Relaxed structures: P4mm BaTiO3(100) on R-3m Sr3V2O8(0001)

5 cells of BaTiO3(100) on 3 of Sr3V2O8(0001), with [011] along [1-210]; the film is strained by +2.5% and −1.7% in the plane and +0.7% along its normal. The learned potential PET-MAD placed the film on the substrate, for up to three pairs of terminations. DFT then relaxed up to 6 Å on each side of the interface, with the rest of the substrate held and the rest of the film rigid, and the same atoms of each slab alone.

The interface (25 Ba, 147 O, 27 Sr, 25 Ti and 18 V atoms), relaxed in r2SCAN+rVV10:
242
Lattice="5.5787 0 0 -2.7894 14.4939 0 0 0 51.84" pbc="T T F"
Sr 5.482 0.011 6.746
Sr 2.693 4.842 6.746
Sr -0.097 9.674 6.746
O 2.416 0.122 6.987
O -0.373 4.954 6.987
O 2.416 9.785 6.987
O 4.235 2.178 7.175
O 1.446 7.01 7.175
O -1.344 11.841 7.175
O 1.511 2.726 7.375
O -1.278 7.558 7.375
O 1.511 12.389 7.375
V 2.739 1.606 7.758
V -0.05 6.438 7.758
V 2.739 11.269 7.758
O 2.981 4.674 9.025
O 0.192 9.505 9.025
O -2.598 14.337 9.025
Sr -0.165 3.414 9.163
Sr 2.624 8.245 9.163
Sr -0.165 13.076 9.163
O 2.885 1.289 9.431
O 0.095 6.12 9.431
O 2.885 10.952 9.431
V 5.573 0.002 10.704
V 2.784 4.833 10.704
V -0.006 9.664 10.704
O -0.07 1.635 11.199
O 1.397 3.991 11.236
O 2.719 6.466 11.199
O -1.392 8.823 11.236
O -0.07 11.297 11.199
O 1.397 13.654 11.236
O 4.156 4.078 11.371
O 1.367 8.909 11.371
O -1.423 13.741 11.371
Sr 2.789 1.61 11.843
Sr 0 6.442 11.843
Sr 2.789 11.273 11.843
Sr 0 3.221 13.263
Sr 2.789 8.052 13.263
Sr 0 12.883 13.263
O 1.395 0.806 13.861
O 4.183 0.806 13.861
O 2.789 3.22 13.861
O 1.394 5.637 13.861
O 4.185 5.637 13.861
O 0 8.051 13.861
O -1.395 10.468 13.861
O 1.395 10.468 13.861
O 2.789 12.883 13.861
V 0 0 14.446
V 2.789 4.831 14.446
V 0 9.663 14.446
O 0 3.221 15.673
O 2.789 8.052 15.673
O 0 12.883 15.673
Sr 2.789 1.61 15.909
Sr 0 6.442 15.909
Sr 2.789 11.273 15.909
O 0 0 16.145
O 2.789 4.831 16.145
O 0 9.663 16.145
V 0 3.221 17.372
V 2.789 8.052 17.372
V 0 12.883 17.372
O 2.789 0.001 17.957
O 1.395 2.415 17.957
O 4.183 2.415 17.957
O 0 4.832 17.957
O -1.394 7.247 17.957
O 1.394 7.247 17.957
O 2.789 9.664 17.957
O -1.395 12.078 17.957
O 1.395 12.078 17.957
Sr 0 0 18.555
Sr 2.789 4.831 18.555
Sr 0 9.663 18.555
Sr 2.789 1.61 19.975
Sr 0 6.442 19.975
Sr 2.789 11.273 19.975
O 1.351 3.905 20.434
O 1.508 9.065 20.39
O -0.118 11.232 20.544
O -1.168 13.793 20.461
O -0.086 1.571 20.605
O 4.243 4.173 20.58
O 2.593 6.508 20.64
O 1.585 13.464 20.582
O -1.305 8.757 20.742
V 2.719 8.145 21.144
V 0.084 12.824 21.101
V -0.033 3.201 21.169
O 3.161 2.347 22.243
Sr 2.48 4.763 22.484
O 0.141 6.091 22.509
Sr -2.475 14.123 22.512
Sr 0.075 9.813 22.746
O 2.589 11.574 22.714
O 0.295 3.264 22.84
O 2.364 8.398 22.77
O -0.107 12.788 22.779
V 3.197 1.684 23.791
O 1.813 0.766 24.044
O 4.507 0.666 24.084
V -0.353 6.259 24.117
O 3.572 5.998 24.273
V 2.845 11.403 24.405
O -0.094 7.89 24.499
O -1.598 10.225 24.615
O 3.248 2.801 25.099
Sr 2.253 8.01 25.07
O 1.318 10.882 25.146
O -2.283 12.961 25.07
O 0.673 5.229 25.193
Sr 0.35 13.4 25.214
Sr 0.467 2.532 25.257
O 2.013 0.576 26.933
O 4.851 0.637 26.989
Ti 0.904 5.357 27.14
Ti 3.39 2.411 27.194
O 4.801 3.493 27.232
O 2.251 6.521 27.204
O 2.493 9.259 27.232
Ti 0.884 10.927 27.217
O -0.451 12.121 27.181
Ti -2.219 13.888 27.168
O 1.981 3.595 27.258
O -0.532 6.543 27.308
O -0.337 9.344 27.367
O 2.175 12.29 27.352
Ti 3.927 8.129 27.52
O 3.451 2.107 29.124
O -2.038 13.836 29.104
Ba 0.707 13.844 29.113
Ba 0.692 2.238 29.165
O 0.821 5.108 29.222
Ba 3.634 5.117 29.153
O 0.904 10.818 29.246
Ba -1.921 10.989 29.151
Ba 0.999 8.035 29.253
O 3.74 7.957 29.304
O -0.656 3.553 31.143
O -0.536 12.299 31.149
O 2.15 0.685 31.192
O 4.982 0.675 31.169
Ti 3.548 2.318 31.192
O 2.195 3.569 31.183
Ti 0.841 5.247 31.153
O -0.535 6.501 31.229
O 2.222 6.477 31.2
O -0.544 9.397 31.234
O 2.303 9.393 31.222
Ti 0.842 11.045 31.165
O 2.222 12.313 31.189
Ti -2.02 13.929 31.193
Ti 3.682 8.151 31.282
O 3.607 2.163 33.173
Ba 0.826 2.254 33.176
O 0.817 5.062 33.173
Ba 3.615 5.153 33.176
O 3.607 7.961 33.173
Ba 0.826 8.052 33.176
O 0.817 10.86 33.173
Ba -1.963 10.95 33.176
O -1.972 13.758 33.173
Ba 0.826 13.849 33.176
O 2.194 0.673 35.175
O 5.029 0.685 35.176
Ti 3.615 2.347 35.181
O -0.596 3.572 35.175
O 2.239 3.584 35.176
Ti 0.826 5.246 35.181
O -0.55 6.483 35.176
O 2.194 6.471 35.175
Ti 3.615 8.145 35.181
O -0.596 9.369 35.175
O 2.239 9.382 35.176
Ti 0.826 11.044 35.181
O -0.55 12.28 35.176
O 2.194 12.268 35.175
Ti -1.963 13.942 35.181
O 3.607 2.163 37.175
Ba 0.826 2.254 37.178
O 0.817 5.062 37.175
Ba 3.615 5.153 37.178
O 3.607 7.961 37.175
Ba 0.826 8.052 37.178
O 0.817 10.86 37.175
Ba -1.963 10.95 37.178
O -1.972 13.758 37.175
Ba 0.826 13.849 37.178
O 2.194 0.673 39.178
O 5.029 0.685 39.178
Ti 3.615 2.347 39.183
O -0.596 3.572 39.178
O 2.239 3.584 39.178
Ti 0.826 5.246 39.183
O -0.55 6.483 39.178
O 2.194 6.471 39.178
Ti 3.615 8.145 39.183
O -0.596 9.369 39.178
O 2.239 9.382 39.178
Ti 0.826 11.044 39.183
O -0.55 12.28 39.178
O 2.194 12.268 39.178
Ti -1.963 13.942 39.183
O 3.609 2.16 41.147
Ba 0.824 2.252 41.141
O 0.82 5.059 41.147
Ba 3.613 5.15 41.141
Ba 0.824 8.049 41.141
O 3.609 7.958 41.147
Ba -1.965 10.948 41.141
O 0.82 10.857 41.147
O -1.97 13.756 41.147
Ba 0.824 13.847 41.141
O 2.198 0.716 43.175
O 5.023 0.715 43.175
Ti 3.612 2.307 43.19
O -0.592 3.615 43.175
O 2.233 3.614 43.175
Ti 0.823 5.206 43.19
O -0.556 6.513 43.175
O 2.198 6.513 43.175
Ti 3.612 8.105 43.19
O -0.592 9.412 43.175
O 2.233 9.412 43.175
Ti 0.823 11.004 43.19
O -0.556 12.31 43.175
O 2.198 12.311 43.175
Ti -1.966 13.902 43.19
Ba 0.825 2.266 45.034
Ba 3.614 5.165 45.034
Ba 0.825 8.063 45.034
Ba -1.964 10.962 45.034
Ba 0.825 13.861 45.034
O 3.609 2.157 45.079
O 0.82 5.055 45.079
O 3.609 7.954 45.079
O 0.82 10.853 45.079
O -1.97 13.752 45.079

The strained slab of P4mm BaTiO3(100) alone (25 Ba, 75 O and 25 Ti atoms), relaxed in r2SCAN+rVV10:
125
Lattice="5.5787 0 0 -2.7894 14.4939 0 0 0 32" pbc="T T F"
O 2.185 0.617 7.076
O 5.037 0.618 7.076
O -0.605 3.517 7.076
O 2.248 3.515 7.076
O -0.544 6.416 7.076
O 2.182 6.413 7.076
O -0.603 9.314 7.077
O 2.249 9.313 7.075
O -0.539 12.211 7.076
O 2.188 12.213 7.076
Ti 3.611 2.336 7.19
Ti 0.819 5.235 7.19
Ti 3.613 8.134 7.19
Ti 0.824 11.033 7.19
Ti -1.969 13.931 7.19
Ba 0.821 2.236 8.978
Ba 3.609 5.135 8.978
Ba 0.823 8.034 8.978
Ba -1.966 10.933 8.978
Ba 0.821 13.832 8.979
O 3.611 2.151 9.062
O 0.82 5.05 9.062
O 3.611 7.949 9.062
O 0.823 10.848 9.062
O -1.968 13.746 9.062
O 2.192 0.678 11.052
O 5.03 0.679 11.051
Ti 3.611 2.343 11.066
O -0.597 3.577 11.052
O 2.24 3.578 11.051
Ti 0.821 5.242 11.066
O -0.55 6.477 11.051
O 2.192 6.476 11.051
Ti 3.612 8.14 11.066
O -0.597 9.375 11.051
O 2.241 9.376 11.051
Ti 0.823 11.039 11.066
O -0.549 12.274 11.051
O 2.193 12.274 11.052
Ti -1.968 13.938 11.066
Ba 0.825 2.249 13.03
O 3.606 2.158 13.026
O 0.817 5.056 13.026
Ba 3.615 5.147 13.03
Ba 0.825 8.046 13.03
O 3.606 7.955 13.026
Ba -1.964 10.945 13.03
O 0.817 10.854 13.026
O -1.973 13.753 13.026
Ba 0.825 13.844 13.03
O 2.193 0.668 15.029
O 5.028 0.68 15.029
Ti 3.615 2.342 15.034
O -0.596 3.566 15.029
O 2.238 3.579 15.029
Ti 0.825 5.241 15.034
O -0.551 6.477 15.029
O 2.193 6.465 15.029
Ti 3.614 8.139 15.034
O -0.596 9.364 15.029
O 2.238 9.376 15.029
Ti 0.825 11.038 15.034
O -0.551 12.275 15.029
O 2.193 12.263 15.029
Ti -1.964 13.937 15.034
Ba 0.825 2.249 17.032
O 3.606 2.158 17.028
O 0.817 5.056 17.028
Ba 3.615 5.147 17.032
Ba 0.825 8.046 17.032
O 3.606 7.955 17.028
Ba -1.964 10.945 17.032
O 0.817 10.854 17.028
O -1.973 13.753 17.028
Ba 0.825 13.844 17.032
O 2.193 0.668 19.031
O 5.028 0.68 19.032
Ti 3.615 2.342 19.036
O -0.596 3.566 19.031
O 2.238 3.579 19.032
Ti 0.825 5.241 19.036
O -0.551 6.477 19.032
O 2.193 6.465 19.031
Ti 3.614 8.139 19.036
O -0.596 9.364 19.031
O 2.238 9.376 19.032
Ti 0.825 11.038 19.036
O -0.551 12.275 19.032
O 2.193 12.263 19.031
Ti -1.964 13.937 19.036
Ba 0.823 2.246 20.995
O 3.608 2.155 21
O 0.819 5.054 21
Ba 3.613 5.145 20.995
Ba 0.823 8.044 20.995
O 3.608 7.953 21
Ba -1.966 10.943 20.995
O 0.819 10.851 21
O -1.97 13.75 21
Ba 0.823 13.841 20.995
O 2.197 0.71 23.028
O 5.022 0.71 23.028
Ti 3.611 2.302 23.044
O -0.592 3.609 23.028
O 2.232 3.609 23.028
Ti 0.822 5.201 23.044
O -0.557 6.507 23.028
O 2.197 6.508 23.028
Ti 3.611 8.1 23.044
O -0.592 9.407 23.028
O 2.232 9.406 23.028
Ti 0.822 10.998 23.044
O -0.557 12.305 23.028
O 2.197 12.306 23.028
Ti -1.967 13.897 23.044
O 3.608 2.151 24.933
Ba 0.824 2.26 24.887
O 0.819 5.05 24.933
Ba 3.614 5.159 24.887
O 3.608 7.949 24.933
Ba 0.824 8.058 24.887
O 0.819 10.848 24.933
Ba -1.965 10.957 24.887
O -1.97 13.746 24.933
Ba 0.824 13.855 24.887

The interface (25 Ba, 147 O, 27 Sr, 25 Ti and 18 V atoms), relaxed in r2SCAN+rVV10:
242
Lattice="5.5787 0 0 -2.7894 14.4939 0 0 0 51.84" pbc="T T F"
Sr 5.482 0.011 6.572
Sr 2.693 4.842 6.572
Sr -0.097 9.674 6.572
O 2.416 0.122 6.813
O -0.373 4.954 6.813
O 2.416 9.785 6.813
O 4.235 2.178 7.001
O 1.446 7.01 7.001
O -1.344 11.841 7.001
O 1.511 2.726 7.201
O -1.278 7.558 7.201
O 1.511 12.389 7.201
V 2.739 1.606 7.584
V -0.05 6.438 7.584
V 2.739 11.269 7.584
O 2.981 4.674 8.851
O 0.192 9.505 8.851
O -2.598 14.337 8.851
Sr -0.165 3.414 8.989
Sr 2.624 8.245 8.989
Sr -0.165 13.076 8.989
O 2.885 1.289 9.257
O 0.095 6.12 9.257
O 2.885 10.952 9.257
V 5.573 0.002 10.53
V 2.784 4.833 10.53
V -0.006 9.664 10.53
O -0.07 1.635 11.025
O 2.719 6.466 11.025
O -0.07 11.297 11.025
O 1.397 3.991 11.062
O -1.392 8.823 11.062
O 1.397 13.654 11.062
O 4.156 4.078 11.197
O 1.367 8.909 11.197
O -1.423 13.741 11.197
Sr 2.789 1.61 11.669
Sr 0 6.442 11.669
Sr 2.789 11.273 11.669
Sr 0 3.221 13.089
Sr 2.789 8.052 13.089
Sr 0 12.883 13.089
O 1.395 0.806 13.687
O 4.183 0.806 13.687
O 2.789 3.22 13.687
O 1.394 5.637 13.687
O 4.185 5.637 13.687
O 0 8.051 13.687
O -1.395 10.468 13.687
O 1.395 10.468 13.687
O 2.789 12.883 13.687
V 0 0 14.272
V 2.789 4.831 14.272
V 0 9.663 14.272
O 0 3.221 15.499
O 2.789 8.052 15.499
O 0 12.883 15.499
Sr 2.789 1.61 15.735
Sr 0 6.442 15.735
Sr 2.789 11.273 15.735
O 0 0 15.971
O 2.789 4.831 15.971
O 0 9.663 15.971
V 0 3.221 17.198
V 2.789 8.052 17.198
V 0 12.883 17.198
O 2.789 0.001 17.783
O 1.395 2.415 17.783
O 4.183 2.415 17.783
O 0 4.832 17.783
O -1.394 7.247 17.783
O 1.394 7.247 17.783
O 2.789 9.664 17.783
O -1.395 12.078 17.783
O 1.395 12.078 17.783
Sr 0 0 18.381
Sr 2.789 4.831 18.381
Sr 0 9.663 18.381
Sr 2.789 1.61 19.801
Sr 0 6.442 19.801
Sr 2.789 11.273 19.801
O 1.223 4.004 20.26
O 1.51 8.927 20.258
O -1.251 13.75 20.262
O 4.032 3.943 20.425
O 1.546 13.556 20.352
O -0.103 1.552 20.464
O 2.715 6.417 20.462
O -1.288 8.746 20.461
O -0.025 11.253 20.505
V 0.078 12.91 20.926
V -0.107 3.19 20.955
V 2.802 8.056 20.959
O 2.657 1.861 22.199
O 0.043 6.438 22.242
O 2.721 11.45 22.333
Sr 2.399 4.646 22.4
Sr -2.505 14.283 22.44
Sr 0.261 9.553 22.456
O 0.079 3.336 22.636
O 2.56 8.249 22.618
O -0.026 13.227 22.584
V 2.968 1.613 23.85
V -0.435 6.366 23.879
V 3.116 11.267 23.999
O 3.56 5.86 24.138
O -0.826 10.89 24.222
O 4.454 0.867 24.258
O -0.328 7.952 24.525
O 1.721 0.676 24.555
O 2.898 3.112 24.646
O 0.734 5.416 24.74
O 2.889 12.813 24.711
O 2.002 10.193 24.755
Sr 2.129 7.736 24.94
Sr 0.406 13.057 24.912
Sr 0.315 2.867 24.979
O 0.91 2.258 27.331
O 0.936 13.662 27.311
Ba -1.908 13.897 27.315
O 1.346 7.928 27.357
Ba 1.192 10.804 27.398
Ba 3.68 2.243 27.453
O 3.934 5.017 27.483
Ba 1.182 5.172 27.471
Ba -1.402 8.086 27.465
O -1.59 10.834 27.465
O 2.418 0.676 29.247
O 5.171 0.693 29.242
Ti 0.992 2.3 29.324
O 2.4 3.55 29.324
Ti 3.961 5.209 29.316
O -0.239 6.495 29.321
O -0.139 9.358 29.306
O 2.59 9.386 29.348
Ti -1.664 11.035 29.29
O 2.521 12.295 29.278
Ti 0.98 13.862 29.274
O -0.337 3.591 29.391
O 2.574 6.509 29.374
Ti 1.265 8.082 29.357
O -0.283 12.31 29.373
O 1.065 2.119 31.317
Ba 3.857 2.223 31.342
O 1.156 7.947 31.331
Ba 1.121 10.945 31.34
Ba -1.723 13.826 31.322
O 1.08 13.772 31.307
O 3.903 5.037 31.365
Ba 1.13 5.131 31.357
Ba 3.956 8.044 31.356
O -1.667 10.842 31.356
O 2.527 0.671 33.31
O 5.271 0.659 33.309
Ti 1.114 2.333 33.315
O -0.262 3.57 33.31
O 2.482 3.557 33.309
Ti 3.904 5.231 33.315
O -0.307 6.456 33.309
O 2.527 6.468 33.31
Ti 1.114 8.13 33.315
O -0.262 9.367 33.31
O 2.482 9.355 33.309
Ti -1.675 11.029 33.315
O -0.307 12.254 33.309
O 2.527 12.266 33.31
Ti 1.114 13.928 33.315
O 1.106 2.149 35.309
Ba 3.904 2.24 35.312
O 3.895 5.048 35.309
Ba 1.114 5.138 35.312
O 1.106 7.946 35.309
Ba 3.904 8.037 35.312
O -1.684 10.845 35.309
Ba 1.114 10.936 35.312
O 1.106 13.744 35.309
Ba -1.675 13.835 35.312
O 2.527 0.671 37.312
O 5.271 0.659 37.311
Ti 1.114 2.333 37.317
O -0.262 3.57 37.312
O 2.482 3.557 37.311
Ti 3.904 5.231 37.317
O -0.307 6.456 37.311
O 2.527 6.468 37.312
Ti 1.114 8.13 37.317
O -0.262 9.367 37.312
O 2.482 9.355 37.311
Ti -1.675 11.029 37.317
O -0.307 12.254 37.311
O 2.527 12.266 37.312
Ti 1.114 13.928 37.317
O 1.106 2.149 39.311
Ba 3.904 2.24 39.315
O 3.895 5.048 39.311
Ba 1.114 5.138 39.315
O 1.106 7.946 39.311
Ba 3.904 8.037 39.315
O -1.684 10.845 39.311
Ba 1.114 10.936 39.315
O 1.106 13.744 39.311
Ba -1.675 13.835 39.315
O 2.531 0.669 41.289
O 5.269 0.669 41.289
Ti 1.11 2.336 41.275
O -0.258 3.568 41.289
O 2.48 3.568 41.289
Ti 3.899 5.234 41.275
O -0.31 6.466 41.289
O 2.531 6.466 41.289
Ti 1.11 8.133 41.275
O -0.258 9.365 41.289
O 2.48 9.365 41.289
Ti -1.679 11.032 41.275
O -0.31 12.264 41.289
O 2.531 12.264 41.289
Ti 1.11 13.931 41.275
O 1.111 2.146 43.273
O 3.901 5.045 43.273
O 1.111 7.944 43.273
O -1.678 10.843 43.273
O 1.111 13.742 43.273
Ba 3.901 2.232 43.358
Ba 1.111 5.131 43.358
Ba 3.901 8.03 43.358
Ba 1.111 10.929 43.358
Ba -1.678 13.828 43.358
Ti 1.113 2.33 45.152
Ti 3.902 5.229 45.152
Ti 1.113 8.128 45.152
Ti -1.677 11.026 45.152
Ti 1.113 13.925 45.152
O 2.542 0.611 45.272
O 5.263 0.613 45.272
O -0.247 3.51 45.272
O 2.474 3.512 45.272
O -0.315 6.411 45.272
O 2.542 6.409 45.272
O -0.247 9.307 45.272
O 2.474 9.309 45.272
O -0.315 12.208 45.272
O 2.542 12.206 45.272

The strained slab of P4mm BaTiO3(100) alone (25 Ba, 75 O and 25 Ti atoms), relaxed in r2SCAN+rVV10:
125
Lattice="5.5787 0 0 -2.7894 14.4939 0 0 0 32" pbc="T T F"
O 1.114 2.144 7.067
Ba 3.902 2.249 7.114
O 3.902 5.043 7.067
Ba 1.113 5.148 7.114
O 1.113 7.941 7.067
Ba 3.903 8.047 7.114
O -1.676 10.841 7.067
Ba 1.114 10.946 7.114
O 1.113 13.739 7.067
Ba -1.676 13.844 7.114
O 2.525 0.7 8.976
O 5.281 0.7 8.976
Ti 1.112 2.293 8.96
O -0.265 3.599 8.975
O 2.492 3.599 8.976
Ti 3.902 5.192 8.96
O -0.298 6.498 8.976
O 2.524 6.497 8.976
Ti 1.113 8.091 8.96
O -0.265 9.397 8.976
O 2.492 9.396 8.976
Ti -1.676 10.99 8.961
O -0.298 12.295 8.976
O 2.524 12.295 8.976
Ti 1.113 13.888 8.961
O 1.111 2.15 10.995
Ba 3.904 2.239 11.007
O 3.901 5.048 10.994
Ba 1.114 5.138 11.006
O 1.111 7.947 10.994
Ba 3.904 8.037 11.007
O -1.678 10.846 10.994
Ba 1.115 10.936 11.006
O 1.112 13.745 10.994
Ba -1.675 13.835 11.007
O 2.531 0.674 12.967
O 5.275 0.662 12.966
Ti 1.117 2.336 12.971
O -0.259 3.573 12.967
O 2.485 3.561 12.966
Ti 3.907 5.235 12.971
O -0.304 6.46 12.966
O 2.531 6.472 12.967
Ti 1.117 8.134 12.971
O -0.259 9.37 12.967
O 2.485 9.358 12.966
Ti -1.672 11.033 12.971
O -0.304 12.257 12.966
O 2.531 12.269 12.967
Ti 1.117 13.931 12.971
O 1.109 2.152 14.965
Ba 3.907 2.243 14.969
Ba 1.117 5.142 14.969
O 3.898 5.051 14.965
O 1.109 7.95 14.965
Ba 3.907 8.04 14.969
O -1.681 10.848 14.965
Ba 1.117 10.939 14.969
O 1.109 13.747 14.965
Ba -1.672 13.838 14.969
O 2.531 0.674 16.969
O 5.275 0.662 16.968
Ti 1.117 2.336 16.974
O -0.259 3.573 16.969
O 2.485 3.561 16.968
Ti 3.907 5.235 16.974
O -0.304 6.46 16.968
O 2.531 6.472 16.969
Ti 1.117 8.134 16.974
O -0.259 9.37 16.969
O 2.485 9.358 16.968
Ti -1.672 11.033 16.974
O -0.304 12.257 16.968
O 2.531 12.269 16.969
Ti 1.117 13.931 16.974
O 1.109 2.152 18.967
Ba 3.907 2.243 18.971
Ba 1.117 5.142 18.971
O 3.898 5.051 18.967
O 1.109 7.95 18.967
Ba 3.907 8.04 18.971
O -1.681 10.848 18.967
Ba 1.117 10.939 18.971
O 1.109 13.747 18.967
Ba -1.672 13.838 18.971
O 2.535 0.672 20.946
O 5.272 0.672 20.945
Ti 1.113 2.339 20.931
O -0.255 3.571 20.946
O 2.483 3.571 20.945
Ti 3.903 5.238 20.931
O -0.307 6.47 20.945
O 2.535 6.47 20.946
Ti 1.113 8.137 20.931
O -0.255 9.369 20.946
O 2.483 9.368 20.945
Ti -1.676 11.035 20.931
O -0.307 12.267 20.945
O 2.535 12.268 20.946
Ti 1.113 13.934 20.931
O 1.114 2.15 22.93
O 3.904 5.049 22.93
O 1.114 7.947 22.93
O -1.675 10.846 22.93
O 1.114 13.745 22.93
Ba 3.904 2.236 23.015
Ba 1.115 5.135 23.015
Ba 3.904 8.033 23.015
Ba 1.115 10.932 23.015
Ba -1.675 13.831 23.015
Ti 1.116 2.333 24.808
Ti 3.905 5.232 24.808
Ti 1.116 8.131 24.808
Ti -1.673 11.03 24.808
Ti 1.116 13.928 24.808
O 2.545 0.615 24.929
O 5.266 0.616 24.929
O -0.244 3.513 24.929
O 2.477 3.515 24.929
O -0.312 6.414 24.929
O 2.545 6.412 24.929
O -0.244 9.311 24.929
O 2.477 9.313 24.929
O -0.312 12.212 24.929
O 2.545 12.21 24.929
